Relaxed structures: amorphous Al0.9B0.1O0.33N0.78 on GaN

The learned potential PET-MAD made the insulator by melting and quenching. DFT then relaxed each cell, the stacks only partly.

A periodic stack with two interfaces, and hydrogen caps where the channel is cut (Al63B7Ga120H18N180O24), relaxed in r2SCAN:
412
Lattice="9.5674 5.5237 0 -9.5674 5.5237 0 0 0 46.3495" pbc="T T T"
Ga -3.168 5.464 0.027
Ga -1.563 8.262 0.04
Ga 0.038 11.019 0.011
Ga 1.623 2.741 0.068
Ga 1.64 8.249 0.056
N 0.008 1.821 0.638
N -4.761 4.551 0.647
N -1.557 4.575 0.635
N 1.612 4.593 0.636
N -3.155 7.32 0.602
N 0.041 7.326 0.62
N 3.215 7.323 0.632
N 6.412 7.33 0.637
N 1.633 10.086 0.626
N 4.809 4.562 0.655
N -6.38 7.319 0.66
N -1.565 10.102 0.653
Ga -3.183 1.837 2.581
Ga -0.005 1.842 2.589
Ga -7.965 4.603 2.59
Ga -4.784 4.595 2.587
Ga -1.588 4.597 2.585
Ga 1.597 4.607 2.588
Ga 4.787 4.597 2.582
Ga 7.972 4.606 2.596
Ga -6.375 7.359 2.592
Ga -3.191 7.361 2.574
Ga 0.005 7.356 2.593
Ga 3.197 7.358 2.593
N 0 0 3.237
N -4.784 2.762 3.237
N -1.595 2.762 3.237
N 1.595 2.762 3.237
N 4.784 2.762 3.237
N -6.378 5.524 3.237
N -3.189 5.524 3.237
N 0 5.524 3.237
N 3.189 5.524 3.237
N 6.378 5.524 3.237
N -1.595 8.286 3.237
N 1.595 8.286 3.237
Ga 0 0 5.194
Ga -4.784 2.762 5.194
Ga -1.595 2.762 5.194
Ga 1.595 2.762 5.194
Ga 4.784 2.762 5.194
Ga -6.378 5.524 5.194
Ga -3.189 5.524 5.194
Ga 0 5.524 5.194
Ga 3.189 5.524 5.194
Ga 6.378 5.524 5.194
Ga -1.595 8.286 5.194
Ga 1.595 8.286 5.194
N -3.189 1.841 5.835
N 0 1.841 5.835
N 3.189 1.841 5.835
N -7.973 4.603 5.835
N -4.784 4.603 5.835
N -1.595 4.603 5.835
N 1.595 4.603 5.835
N 4.784 4.603 5.835
N 7.973 4.603 5.835
N -3.189 7.365 5.835
N 0 7.365 5.835
N 3.189 7.365 5.835
Ga -3.189 1.841 7.792
Ga 0 1.841 7.792
Ga 3.189 1.841 7.792
Ga -7.973 4.603 7.792
Ga -4.784 4.603 7.792
Ga -1.595 4.603 7.792
Ga 1.595 4.603 7.792
Ga 4.784 4.603 7.792
Ga 7.973 4.603 7.792
Ga -3.189 7.365 7.792
Ga 0 7.365 7.792
Ga 3.189 7.365 7.792
N 0 0 8.432
N -4.784 2.762 8.432
N -1.595 2.762 8.432
N 1.595 2.762 8.432
N 4.784 2.762 8.432
N -6.378 5.524 8.432
N -3.189 5.524 8.432
N 0 5.524 8.432
N 3.189 5.524 8.432
N 6.378 5.524 8.432
N -1.595 8.286 8.432
N 1.595 8.286 8.432
Ga 0 0 10.389
Ga -4.784 2.762 10.389
Ga -1.595 2.762 10.389
Ga 1.595 2.762 10.389
Ga 4.784 2.762 10.389
Ga -6.378 5.524 10.389
Ga -3.189 5.524 10.389
Ga 0 5.524 10.389
Ga 3.189 5.524 10.389
Ga 6.378 5.524 10.389
Ga -1.595 8.286 10.389
Ga 1.595 8.286 10.389
N -3.189 1.841 11.029
N 0 1.841 11.029
N 3.189 1.841 11.029
N -7.973 4.603 11.029
N -4.784 4.603 11.029
N -1.595 4.603 11.029
N 1.595 4.603 11.029
N 4.784 4.603 11.029
N 7.973 4.603 11.029
N -3.189 7.365 11.029
N 0 7.365 11.029
N 3.189 7.365 11.029
H -3.189 1.841 12.049
H 0 1.841 12.049
H 3.189 1.841 12.049
H -7.973 4.603 12.049
H -1.595 4.603 12.049
H 4.784 4.603 12.049
H -3.189 7.365 12.049
H 0 7.365 12.049
H 3.189 7.365 12.049
H -3.189 1.841 16.009
H 0 1.841 16.009
H 3.189 1.841 16.009
H -7.973 4.603 16.009
H -1.595 4.603 16.009
H 4.784 4.603 16.009
H -3.189 7.365 16.009
H 0 7.365 16.009
H 3.189 7.365 16.009
N -3.189 1.841 17.029
N 0 1.841 17.029
N 3.189 1.841 17.029
N -7.973 4.603 17.029
N -4.784 4.603 17.029
N -1.595 4.603 17.029
N 1.595 4.603 17.029
N 4.784 4.603 17.029
N 7.973 4.603 17.029
N -3.189 7.365 17.029
N 0 7.365 17.029
N 3.189 7.365 17.029
Ga 0 0 17.669
Ga -4.784 2.762 17.669
Ga -1.595 2.762 17.669
Ga 1.595 2.762 17.669
Ga 4.784 2.762 17.669
Ga -6.378 5.524 17.669
Ga -3.189 5.524 17.669
Ga 0 5.524 17.669
Ga 3.189 5.524 17.669
Ga 6.378 5.524 17.669
Ga -1.595 8.286 17.669
Ga 1.595 8.286 17.669
N 0 0 19.626
N -4.784 2.762 19.626
N -1.595 2.762 19.626
N 1.595 2.762 19.626
N 4.784 2.762 19.626
N -6.378 5.524 19.626
N -3.189 5.524 19.626
N 0 5.524 19.626
N 3.189 5.524 19.626
N 6.378 5.524 19.626
N -1.595 8.286 19.626
N 1.595 8.286 19.626
Ga -3.189 1.841 20.266
Ga 0 1.841 20.266
Ga 3.189 1.841 20.266
Ga -7.973 4.603 20.266
Ga -4.784 4.603 20.266
Ga -1.595 4.603 20.266
Ga 1.595 4.603 20.266
Ga 4.784 4.603 20.266
Ga 7.973 4.603 20.266
Ga -3.189 7.365 20.266
Ga 0 7.365 20.266
Ga 3.189 7.365 20.266
N -3.189 1.841 22.223
N 0 1.841 22.223
N 3.189 1.841 22.223
N -7.973 4.603 22.223
N -4.784 4.603 22.223
N -1.595 4.603 22.223
N 1.595 4.603 22.223
N 4.784 4.603 22.223
N 7.973 4.603 22.223
N -3.189 7.365 22.223
N 0 7.365 22.223
N 3.189 7.365 22.223
Ga 0 0 22.863
Ga -4.784 2.762 22.863
Ga -1.595 2.762 22.863
Ga 1.595 2.762 22.863
Ga 4.784 2.762 22.863
Ga -6.378 5.524 22.863
Ga -3.189 5.524 22.863
Ga 0 5.524 22.863
Ga 3.189 5.524 22.863
Ga 6.378 5.524 22.863
Ga -1.595 8.286 22.863
Ga 1.595 8.286 22.863
N 0 0 24.82
N -4.784 2.762 24.82
N -1.595 2.762 24.82
N 1.595 2.762 24.82
N 4.784 2.762 24.82
N -6.378 5.524 24.82
N -3.189 5.524 24.82
N 0 5.524 24.82
N 3.189 5.524 24.82
N 6.378 5.524 24.82
N -1.595 8.286 24.82
N 1.595 8.286 24.82
Ga -3.191 1.843 25.472
Ga -0.006 1.84 25.475
Ga 3.189 1.846 25.466
Ga -7.977 4.61 25.469
Ga -4.788 4.611 25.459
Ga -1.603 4.602 25.467
Ga 1.596 4.606 25.456
Ga 4.782 4.607 25.465
Ga 7.973 4.605 25.484
Ga -3.189 7.376 25.475
Ga -0.009 7.378 25.462
Ga 3.187 7.372 25.459
N -3.209 1.871 27.425
N -0.033 1.865 27.428
N 3.162 1.885 27.41
N -8 4.634 27.412
N -1.623 4.631 27.442
N 1.568 4.646 27.421
N 4.755 4.641 27.409
N 7.959 4.629 27.441
N -4.806 4.655 27.395
N -3.202 7.424 27.424
N -0.045 7.403 27.427
N 3.166 7.412 27.401
Ga -4.806 2.822 28.047
Ga -0.031 5.567 27.969
Ga -0.014 0.023 28.114
Ga -1.623 2.783 28.101
Ga 1.559 2.791 28.056
Ga 4.758 2.804 28.076
Ga 6.353 5.543 28.075
Ga -6.41 5.564 28.063
Ga -3.232 5.59 28.069
Ga 3.173 5.583 28.053
Ga -1.626 8.333 28.147
Ga 1.562 8.32 28.058
N 1.512 2.85 29.997
N 4.727 2.845 30.02
N -4.818 2.869 29.984
N -6.431 5.604 29.996
N -3.246 5.64 29.993
O -0.025 5.603 29.99
N 3.129 5.627 30.004
N 6.316 5.551 30.02
N 1.526 8.3 29.983
N -0.005 0.041 30.07
N -1.652 2.803 30.079
N -1.616 8.354 30.139
Al -0.038 1.875 30.64
Al 3.121 1.921 30.583
Al -4.828 4.722 30.602
Al 1.577 4.664 30.582
Al 4.695 4.674 30.587
Al 6.283 7.385 30.563
Al 3.156 7.498 30.585
Al -1.76 4.65 30.669
Al 7.949 4.729 30.726
Al -3.256 7.469 30.721
Al -0.02 7.479 30.713
Al 1.598 10.117 30.662
O 5.904 7.208 32.284
O 0.136 1.855 32.414
N 3.046 1.939 32.429
O 4.376 4.631 32.379
N 1.484 4.71 32.414
N -1.713 5.003 32.395
N 3.216 7.559 32.449
N 1.966 9.823 32.425
N -4.756 4.793 32.469
O 0.145 7.253 32.458
N 7.861 5.003 32.552
N -3.43 7.628 32.6
Al -6.421 5.63 32.986
Al 1.495 2.897 33.1
Al -4.655 2.983 33.079
Al -0.129 5.484 33.056
Al 2.996 5.737 33.076
B 2.352 8.594 33.082
Al 4.507 2.899 33.178
Al -3.224 5.694 33.164
Al 6.442 5.906 33.428
Al -2.345 8.963 33.445
Al -0.604 0.738 33.646
Al 0.311 7.725 34.276
O -2.107 1.495 34.418
N 6.114 4.506 34.614
N 2.063 8.351 34.556
N -3.989 3.102 34.736
O -6.6 5.819 34.699
N -1.304 8.31 34.773
N 1.28 2.98 34.87
O 4.011 3.02 34.883
O -9.292 5.601 34.923
N -0.054 5.949 34.855
N 3.156 5.916 34.882
O -3.117 5.697 34.979
B -2.962 2.308 35.298
Al 2.679 1.938 35.529
Al 4.462 4.691 35.493
B 2.597 7.14 35.509
Al -1.739 6.652 35.586
Al -7.149 4.366 35.692
Al 0.84 4.51 35.686
Al -2.265 9.287 36.027
Al -4.056 4.478 36.068
Al 0.034 0.262 36.651
N -2.817 2.309 36.743
N -5.704 4.421 36.856
N 2.32 7.349 36.883
O -2.576 7.667 36.907
O -0.554 4.537 37.025
N 7.947 5.037 37.116
N 4.781 5.211 37.226
N -6.669 6.944 37.21
N -8.096 4.768 37.258
O 1.673 4.784 37.345
O -0.08 1.88 37.449
Al -1.417 3.059 37.573
B -6.711 5.494 37.609
Al 6.454 6.127 37.584
O -3.474 5.234 37.792
Al 3.063 5.926 37.813
B 0.438 5.095 37.923
Al 1.534 8.611 38.115
Al -3.347 6.963 38.398
Al -4.913 4.269 38.554
Al -6.323 7.362 38.892
Al -1.222 10.089 38.902
Al 4.967 4.497 38.96
N -0.233 8.435 38.997
N 0.128 5.818 39.069
B -0.664 7.076 39.146
Al 0.143 1.875 39.206
N -6.082 5.552 39.259
N -4.661 8.174 39.268
N 6.606 5.218 39.433
N -4.338 2.82 39.486
N -1.324 3.158 39.471
N 3.565 5.621 39.606
O 1.725 2.546 39.732
N -2.004 6.73 39.683
N 2.366 8.413 39.713
N -0.16 0.231 39.772
Al -1.302 4.939 40.005
Al 3.782 7.485 40.175
Al -2.845 2.532 40.385
Al 0.954 8.562 40.79
Al -6.348 5.306 41.082
Al -4.665 8.123 41.152
Al 6.526 5.387 41.286
Al 3.344 5.222 41.36
Al 0.049 0.09 41.498
Al 1.836 2.589 41.495
Al -1.77 7.031 41.514
N -6.219 7.198 41.77
N 4.959 4.374 41.887
N -2.042 5.042 41.864
N 6.565 7.103 41.885
N 1.587 10.126 41.906
B -3.489 5.601 41.958
O 3.337 6.92 41.982
N -0.114 7.602 41.961
O 1.946 4.281 42.101
O 8.093 4.786 42.128
N -4.733 4.88 42.117
N -3.509 7.058 42.112
O 0.396 1.779 42.183
Al -5.284 6.847 43.333
Al -1.618 4.559 43.651
Al -7.836 4.664 43.724
Al 3.321 7.191 43.713
Al 6.46 7.229 43.659
Al 0.077 7.374 43.706
Al -4.729 4.301 43.829
Al 4.874 4.396 43.774
Al 1.622 4.58 43.844
Al 0.019 1.844 43.904
Al -1.486 10.11 43.875
N -1.575 2.725 44.324
N -0.006 5.535 44.305
O 1.732 8.206 44.341
N 4.639 2.729 44.444
N -6.207 5.353 44.398
N 3.207 5.445 44.386
N 6.449 5.402 44.402
N -9.444 5.53 44.421
N 4.832 8.063 44.376
O 1.316 2.931 44.538
O -3.174 5.05 44.526
O -1.154 8.449 44.541
Ga -1.59 2.744 46.285
Ga -6.33 5.506 46.3
Ga 0.014 5.485 46.285
Ga 3.236 5.467 46.322
Ga 6.39 5.479 46.326
Ga -4.792 8.235 46.264
Ga 4.821 8.219 46.323

A periodic stack with two interfaces, and hydrogen caps where the channel is cut (Al63B7Ga120H18N180O24), relaxed in r2SCAN:
412
Lattice="9.5674 5.5237 0 -9.5674 5.5237 0 0 0 46.6365" pbc="T T T"
Ga -4.737 2.813 0.03
Ga 4.761 2.857 0.034
Ga -6.449 5.618 0.033
Ga -1.577 8.355 0.043
Ga 3.178 5.559 0.067
Ga 1.591 8.353 0.056
N -0.024 1.907 0.641
N 1.565 4.627 0.635
N -4.803 4.678 0.604
N -1.64 4.656 0.558
N 8.004 4.676 0.636
N -3.187 7.43 0.607
N -0.01 7.383 0.615
N -3.188 1.862 0.679
N 3.185 1.915 0.682
N -8.008 4.669 0.677
N 4.808 4.676 0.676
N 3.204 7.43 0.656
Ga -3.187 1.84 2.612
Ga -0.002 1.848 2.586
Ga 3.185 1.854 2.612
Ga -7.982 4.614 2.609
Ga -4.785 4.616 2.578
Ga -1.599 4.613 2.552
Ga 1.585 4.601 2.579
Ga 4.79 4.614 2.611
Ga 7.98 4.62 2.589
Ga -3.189 7.37 2.583
Ga -0.001 7.359 2.583
Ga 3.193 7.374 2.604
N 0 0 3.237
N -4.784 2.762 3.237
N -1.595 2.762 3.237
N 1.595 2.762 3.237
N 4.784 2.762 3.237
N -6.378 5.524 3.237
N -3.189 5.524 3.237
N 0 5.524 3.237
N 3.189 5.524 3.237
N 6.378 5.524 3.237
N -1.595 8.286 3.237
N 1.595 8.286 3.237
Ga 0 0 5.194
Ga -4.784 2.762 5.194
Ga -1.595 2.762 5.194
Ga 1.595 2.762 5.194
Ga 4.784 2.762 5.194
Ga -6.378 5.524 5.194
Ga -3.189 5.524 5.194
Ga 0 5.524 5.194
Ga 3.189 5.524 5.194
Ga 6.378 5.524 5.194
Ga -1.595 8.286 5.194
Ga 1.595 8.286 5.194
N -3.189 1.841 5.835
N 0 1.841 5.835
N 3.189 1.841 5.835
N -7.973 4.603 5.835
N -4.784 4.603 5.835
N -1.595 4.603 5.835
N 1.595 4.603 5.835
N 4.784 4.603 5.835
N 7.973 4.603 5.835
N -3.189 7.365 5.835
N 0 7.365 5.835
N 3.189 7.365 5.835
Ga -3.189 1.841 7.792
Ga 0 1.841 7.792
Ga 3.189 1.841 7.792
Ga -7.973 4.603 7.792
Ga -4.784 4.603 7.792
Ga -1.595 4.603 7.792
Ga 1.595 4.603 7.792
Ga 4.784 4.603 7.792
Ga 7.973 4.603 7.792
Ga -3.189 7.365 7.792
Ga 0 7.365 7.792
Ga 3.189 7.365 7.792
N 0 0 8.432
N -4.784 2.762 8.432
N -1.595 2.762 8.432
N 1.595 2.762 8.432
N 4.784 2.762 8.432
N -6.378 5.524 8.432
N -3.189 5.524 8.432
N 0 5.524 8.432
N 3.189 5.524 8.432
N 6.378 5.524 8.432
N -1.595 8.286 8.432
N 1.595 8.286 8.432
Ga 0 0 10.389
Ga -4.784 2.762 10.389
Ga -1.595 2.762 10.389
Ga 1.595 2.762 10.389
Ga 4.784 2.762 10.389
Ga -6.378 5.524 10.389
Ga -3.189 5.524 10.389
Ga 0 5.524 10.389
Ga 3.189 5.524 10.389
Ga 6.378 5.524 10.389
Ga -1.595 8.286 10.389
Ga 1.595 8.286 10.389
N -3.189 1.841 11.029
N 0 1.841 11.029
N 3.189 1.841 11.029
N -7.973 4.603 11.029
N -4.784 4.603 11.029
N -1.595 4.603 11.029
N 1.595 4.603 11.029
N 4.784 4.603 11.029
N 7.973 4.603 11.029
N -3.189 7.365 11.029
N 0 7.365 11.029
N 3.189 7.365 11.029
H -3.189 1.841 12.049
H 0 1.841 12.049
H 3.189 1.841 12.049
H -7.973 4.603 12.049
H -1.595 4.603 12.049
H 4.784 4.603 12.049
H -3.189 7.365 12.049
H 0 7.365 12.049
H 3.189 7.365 12.049
H -3.189 1.841 16.009
H 0 1.841 16.009
H 3.189 1.841 16.009
H -7.973 4.603 16.009
H -1.595 4.603 16.009
H 4.784 4.603 16.009
H -3.189 7.365 16.009
H 0 7.365 16.009
H 3.189 7.365 16.009
N -3.189 1.841 17.029
N 0 1.841 17.029
N 3.189 1.841 17.029
N -7.973 4.603 17.029
N -4.784 4.603 17.029
N -1.595 4.603 17.029
N 1.595 4.603 17.029
N 4.784 4.603 17.029
N 7.973 4.603 17.029
N -3.189 7.365 17.029
N 0 7.365 17.029
N 3.189 7.365 17.029
Ga 0 0 17.669
Ga -4.784 2.762 17.669
Ga -1.595 2.762 17.669
Ga 1.595 2.762 17.669
Ga 4.784 2.762 17.669
Ga -6.378 5.524 17.669
Ga -3.189 5.524 17.669
Ga 0 5.524 17.669
Ga 3.189 5.524 17.669
Ga 6.378 5.524 17.669
Ga -1.595 8.286 17.669
Ga 1.595 8.286 17.669
N 0 0 19.626
N -4.784 2.762 19.626
N -1.595 2.762 19.626
N 1.595 2.762 19.626
N 4.784 2.762 19.626
N -6.378 5.524 19.626
N -3.189 5.524 19.626
N 0 5.524 19.626
N 3.189 5.524 19.626
N 6.378 5.524 19.626
N -1.595 8.286 19.626
N 1.595 8.286 19.626
Ga -3.189 1.841 20.266
Ga 0 1.841 20.266
Ga 3.189 1.841 20.266
Ga -7.973 4.603 20.266
Ga -4.784 4.603 20.266
Ga -1.595 4.603 20.266
Ga 1.595 4.603 20.266
Ga 4.784 4.603 20.266
Ga 7.973 4.603 20.266
Ga -3.189 7.365 20.266
Ga 0 7.365 20.266
Ga 3.189 7.365 20.266
N -3.189 1.841 22.223
N 0 1.841 22.223
N 3.189 1.841 22.223
N -7.973 4.603 22.223
N -4.784 4.603 22.223
N -1.595 4.603 22.223
N 1.595 4.603 22.223
N 4.784 4.603 22.223
N 7.973 4.603 22.223
N -3.189 7.365 22.223
N 0 7.365 22.223
N 3.189 7.365 22.223
Ga 0 0 22.863
Ga -4.784 2.762 22.863
Ga -1.595 2.762 22.863
Ga 1.595 2.762 22.863
Ga 4.784 2.762 22.863
Ga -6.378 5.524 22.863
Ga -3.189 5.524 22.863
Ga 0 5.524 22.863
Ga 3.189 5.524 22.863
Ga 6.378 5.524 22.863
Ga -1.595 8.286 22.863
Ga 1.595 8.286 22.863
N 0 0 24.82
N -4.784 2.762 24.82
N -1.595 2.762 24.82
N 1.595 2.762 24.82
N 4.784 2.762 24.82
N -6.378 5.524 24.82
N -3.189 5.524 24.82
N 0 5.524 24.82
N 3.189 5.524 24.82
N 6.378 5.524 24.82
N -1.595 8.286 24.82
N 1.595 8.286 24.82
Ga 1.597 4.597 25.398
Ga -0.004 7.363 25.447
Ga 3.187 7.358 25.44
Ga -0.003 1.834 25.476
Ga -7.967 4.61 25.48
Ga -4.78 4.615 25.501
Ga -1.597 4.59 25.466
Ga 4.798 4.586 25.49
Ga 7.974 4.608 25.486
Ga -6.378 7.361 25.482
Ga -3.19 7.353 25.505
Ga 6.377 7.352 25.484
N 1.611 4.557 27.293
N -0.007 1.782 27.413
N -1.562 4.517 27.399
N -6.393 7.321 27.426
N -0.018 7.321 27.396
N 3.178 7.296 27.382
N 6.335 7.294 27.439
N -1.592 10.103 27.436
N 1.636 10.093 27.419
N 4.813 4.499 27.456
N -4.747 4.601 27.486
N -3.168 7.288 27.491
Ga 0.037 5.45 27.944
Ga 1.565 2.741 28.007
Ga 3.199 5.428 27.956
Ga 1.59 8.245 28.007
Ga -1.593 8.27 28.04
Ga 4.743 8.253 27.992
Ga -1.614 2.66 28.108
Ga 0.027 11.006 28.129
Ga -3.08 5.434 28.185
Ga -6.361 5.51 28.154
Ga 6.378 5.458 28.166
Ga -4.793 8.154 28.167
N 1.536 3.107 29.914
N 3.015 5.275 29.918
N 0.331 5.374 29.901
N 1.555 8.163 29.932
O 4.426 8.285 29.863
N -1.685 2.624 29.992
B 1.641 4.582 29.985
O -1.366 8.292 29.955
N 0.043 10.909 30.022
N -2.782 5.265 30.128
N 6.353 5.279 30.126
N -6.655 5.667 30.075
N -4.886 8.003 30.119
Al 0.033 7.218 30.448
Al 2.999 7.106 30.512
Al 1.516 9.963 30.546
Al 4.738 4.325 30.642
Al -1.139 4.334 30.652
Al 2.834 2.022 30.756
Al -1.479 10.082 30.752
Al -3.938 3.835 30.902
Al -3.707 6.715 31.023
Al 6.755 6.953 31.024
Al -0.009 1.957 31.103
B -6.107 5.16 31.353
O -1.328 0.804 31.836
N -4.777 5.326 31.801
N -3.985 2.395 32.138
N -0.484 3.566 32.214
N -7.059 4.414 32.192
O -0.203 7.024 32.173
N 1.764 1.87 32.335
N 4.536 4.165 32.415
N 2.742 6.906 32.363
O -1.364 9.498 32.511
Al 3.672 8.439 32.708
N -3.143 7.222 32.789
Al 3.559 5.407 33.301
Al 1.087 6.485 33.305
Al -1.396 7.822 33.344
Al 1.026 3.38 33.401
Al 5.804 3.364 33.357
Al 8.498 5.584 33.445
Al -4.138 5.742 33.534
Al -7.463 5.942 33.488
Al -1.557 3.226 33.718
N 1.872 4.957 33.995
N -3.046 4.257 34.123
Al 5.752 7.456 34.207
N -2.03 1.404 34.291
O 4.175 8.423 34.339
N -9.042 5.679 34.476
O 4.865 5.782 34.473
N -5.851 5.976 34.593
O -0.153 7.117 34.595
O -2.538 8.982 34.648
N -0.117 3.149 34.915
Al -5.75 4.295 35.33
B -3.097 4.67 35.495
Al -0.702 1.409 35.643
O 2.208 9.175 35.723
Al 2.02 4.719 35.938
O 2.64 3.096 35.974
N -2.398 5.704 36.104
Al 0.9 10.392 36.143
Al -0.765 6.363 36.154
O 5.715 7.355 36.154
B -0.081 3.527 36.31
Al 4.8 5.8 36.262
Al -2.165 9.398 36.312
N -4.245 4.247 36.428
Al -6.374 7.044 36.413
O 8.672 5.088 36.524
N 3.034 6.13 36.61
Al 2.253 7.726 36.726
N 0.292 4.867 36.859
B -4.177 2.889 36.976
O -1.394 7.933 37.028
O 5.879 4.471 37.143
N -0.362 2.46 37.278
N -7.732 5.882 37.425
Al -3.689 5.861 37.367
N -4.944 7.125 37.504
N 1.165 8.407 37.989
N -4.5 2.696 38.301
Al 0.769 1.524 38.514
Al -0.614 8.077 38.614
Al -0.04 3.953 38.677
Al 5.912 3.864 38.919
Al -7.872 4.619 38.994
Al -5.093 6.707 39.243
N -3.498 5.645 39.285
Al -3.443 3.764 39.372
Al 1.635 7.134 39.414
N -0.163 6.474 39.486
Al 4.83 6.892 39.514
N 1.215 2.945 39.628
O 6.111 5.587 39.58
N 0.139 0.116 39.722
N -1.889 9.014 39.718
N -1.62 3.834 39.839
N 3.18 6.294 39.938
O 4.869 2.829 39.99
Al 7.86 5.395 40.002
O -6.417 5.709 40
Al -1.754 5.723 40.049
O 1.796 8.791 40.256
O -3.992 2.607 40.651
Al 1.534 2.973 41.416
Al -1.542 2.971 41.496
Al -1.621 8.366 41.511
Al 0.208 0.186 41.623
Al 3.084 5.733 41.632
Al 4.752 2.861 41.742
Al -6.369 5.64 41.775
N -1.443 1.066 41.933
N -1.729 6.443 41.902
Al 1.613 8.472 41.921
Al -4.751 2.895 42.147
N 3.179 3.862 42.199
N 0.008 3.8 42.279
N -0.076 9.323 42.284
N -6.324 3.853 42.434
Al -0.091 5.678 42.423
N -4.83 6.569 42.374
N 1.531 6.623 42.373
O -3.18 8.945 42.388
N 1.665 1.057 42.472
O 4.437 6.675 42.528
N -3.116 3.751 42.775
Al -3.174 5.663 42.791
Al -1.582 0.942 43.832
B 1.547 1.058 44.05
B -3.105 3.198 44.109
Al -0.015 3.602 44.099
Al 6.378 3.749 44.13
Al 3.086 3.782 44.075
Al 0.025 9.397 44.12
Al -6.379 3.891 44.243
Al 4.79 6.442 44.217
Al 1.655 6.54 44.218
Al -5.08 6.697 44.207
N 0.135 0.228 44.582
N 1.567 2.609 44.642
N 0.17 5.428 44.582
N 6.417 5.572 44.617
N -1.765 2.745 44.662
N -4.537 2.828 44.703
N 4.718 2.957 44.726
N -6.613 5.733 44.734
O -3.531 5.869 44.657
N 3.204 5.588 44.783
N 1.613 8.411 44.753
O -1.563 8.717 44.787
Ga -3.219 5.607 46.549
Ga -0.026 5.55 46.501
Ga 0.018 0.104 46.56
Ga -1.639 2.781 46.617
Ga 1.584 2.778 46.6
Ga 6.409 5.571 46.614
